Relaxed structures: Pm-3n Mo3Ge(100) on Pm-3n W(100)

1 cell of Mo3Ge(100) on 1 of W(100), with [010] along [010]; the film is strained by +2.1% and +2.1% in the plane and −0.9% along its normal. The learned potential PET-MAD placed the film on the substrate, for up to three pairs of terminations. DFT then relaxed up to 6 Å on each side of the interface, with the rest of the substrate held and the rest of the film rigid, and the same atoms of each slab alone.

The interface (5 Ge, 15 Mo and 20 W atoms), relaxed in r2SCAN+rVV10:
40
Lattice="5.037 0 0 0 5.037 0 0 0 38.4" pbc="T T F"
W 5.032 2.516 7.563
W 0.002 0 8.527
W 2.521 1.248 8.766
W 2.522 3.786 8.767
W 0 2.517 9.943
W 1.252 0 11.192
W 2.519 2.519 11.214
W 3.79 5.035 11.193
W 0.001 2.517 12.479
W 0 0 13.719
W 2.519 1.259 13.719
W 2.519 3.778 13.719
W 0 2.519 14.99
W 2.518 2.519 16.233
W 1.256 0 16.255
W 3.78 0.001 16.256
W 5.035 2.519 17.51
W 5.035 0.001 18.753
W 2.516 1.26 18.751
W 2.517 3.78 18.75
Mo 5.035 2.521 20.003
Ge 2.516 2.521 21.21
Mo 1.274 0.002 21.252
Mo 3.757 0.002 21.254
Mo 5.035 2.521 22.457
Ge 5.034 0.003 23.663
Mo 2.516 1.268 23.684
Mo 2.516 3.775 23.684
Mo 5.034 2.522 24.892
Mo 1.255 0.001 26.098
Mo 3.777 0.004 26.099
Ge 2.515 2.521 26.097
Mo 5.034 2.524 27.38
Ge 5.034 0.006 28.427
Mo 2.514 1.263 28.483
Mo 2.514 3.777 28.48
Mo 5.035 2.527 29.913
Mo 1.287 0.007 30.661
Mo 3.74 0.01 30.662
Ge 2.515 2.527 30.87

The strained slab of Pm-3n Mo3Ge(100) alone (5 Ge and 15 Mo atoms), relaxed in r2SCAN+rVV10:
20
Lattice="5.037 0 0 0 5.037 0 0 0 24" pbc="T T F"
Mo 5.026 2.356 6.649
Ge 2.508 2.561 7.535
Mo 1.256 0.024 7.782
Mo 3.762 0.024 7.782
Mo 5.027 2.523 8.926
Ge 5.027 0.01 10.149
Mo 2.509 1.264 10.113
Mo 2.509 3.773 10.115
Mo 5.027 2.531 11.399
Mo 1.248 0.004 12.565
Mo 3.77 0.006 12.566
Ge 2.508 2.524 12.564
Mo 5.027 2.526 13.847
Ge 5.027 0.008 14.894
Mo 2.507 3.779 14.948
Mo 2.507 1.266 14.951
Mo 5.028 2.53 16.381
Mo 1.28 0.009 17.129
Mo 3.733 0.013 17.13
Ge 2.508 2.529 17.338

The interface (5 Ge, 15 Mo and 20 W atoms), relaxed in r2SCAN+rVV10:
40
Lattice="5.037 0 0 0 5.037 0 0 0 38.4" pbc="T T F"
W 2.52 2.518 7.586
W 3.787 0.003 7.707
W 1.271 5.031 7.71
W 0 2.517 8.57
W 0.002 0 10.044
W 2.518 1.267 10.038
W 2.521 3.767 10.038
W 0.001 2.519 11.211
W 1.259 0 12.514
W 3.778 0 12.514
W 2.519 2.519 12.514
W 5.036 2.519 13.746
W 5.035 0 15.02
W 2.516 1.26 15.047
W 2.516 3.777 15.047
W 5.034 2.518 16.266
W 2.514 2.518 17.532
W 1.253 0 17.56
W 3.775 -0.001 17.56
W 5.032 2.518 18.783
Ge 5.031 0 20.016
Mo 2.512 1.245 20.051
Mo 2.512 3.791 20.051
Mo 5.03 2.518 21.247
Ge 2.511 2.518 22.475
Mo 1.248 5.036 22.495
Mo 3.775 5.037 22.495
Mo 5.029 2.518 23.699
Mo 2.512 1.26 24.916
Mo 2.51 3.775 24.916
Ge 5.029 5.037 24.917
Mo 5.031 2.518 26.099
Ge 2.513 2.519 27.313
Mo 3.8 0 27.389
Mo 1.223 5.036 27.385
Mo 5.032 2.52 28.569
Mo 2.519 1.25 29.684
Mo 2.521 3.785 29.68
Ge 0.003 5.034 30.129
Mo 5 2.51 30.838

The strained slab of Pm-3n Mo3Ge(100) alone (5 Ge and 15 Mo atoms), relaxed in r2SCAN+rVV10:
20
Lattice="5.037 0 0 0 5.037 0 0 0 24" pbc="T T F"
Ge 5.007 5.031 6.535
Mo 2.489 1.222 6.802
Mo 2.487 3.803 6.802
Mo 5.006 2.513 7.591
Mo 1.217 5.032 9.02
Mo 3.761 5.032 9.02
Ge 2.488 2.513 9.06
Mo 5.006 2.514 10.131
Mo 2.489 1.256 11.427
Mo 2.487 3.77 11.427
Ge 5.007 5.032 11.428
Mo 5.008 2.513 12.61
Ge 2.49 2.514 13.824
Mo 1.2 5.031 13.896
Mo 3.777 5.032 13.9
Mo 5.009 2.516 15.08
Mo 2.496 1.245 16.195
Mo 2.498 3.781 16.191
Ge 5.017 5.029 16.64
Mo 4.977 2.505 17.349

The interface (5 Ge, 15 Mo and 20 W atoms), relaxed in r2SCAN+rVV10:
40
Lattice="5.037 0 0 0 5.037 0 0 0 38.4" pbc="T T F"
W 5.032 2.516 7.297
W 0.002 0 8.26
W 2.521 1.248 8.5
W 2.522 3.786 8.501
W 0 2.517 9.676
W 1.252 0 10.926
W 2.519 2.519 10.948
W 3.79 5.035 10.926
W 0.001 2.517 12.213
W 0 0 13.452
W 2.519 1.259 13.452
W 2.519 3.778 13.452
W 0 2.518 14.805
W 2.518 2.518 15.895
W 1.246 5.036 15.947
W 3.791 5.036 15.948
W 0 2.518 17.48
W 2.518 1.255 18.218
W 2.518 3.78 18.218
W -0.001 5.036 18.849
Mo 1.231 2.517 20.392
Mo 3.8 2.518 20.393
Ge 2.514 5.036 20.506
Mo 5.033 5.036 21.471
Mo 2.515 1.27 22.833
Ge 5.034 2.517 22.809
Mo 2.515 3.765 22.833
Mo 5.034 5.035 23.992
Mo 1.253 2.516 25.229
Mo 3.776 2.518 25.23
Ge 2.515 5.035 25.231
Mo 5.033 0 26.412
Ge 5.034 2.519 27.626
Mo 2.515 1.229 27.698
Mo 2.515 3.806 27.702
Mo 5.036 0.001 28.883
Mo 1.264 2.527 29.994
Mo 3.766 2.525 29.997
Ge 2.512 0.009 30.443
Mo 5.026 5.006 31.152
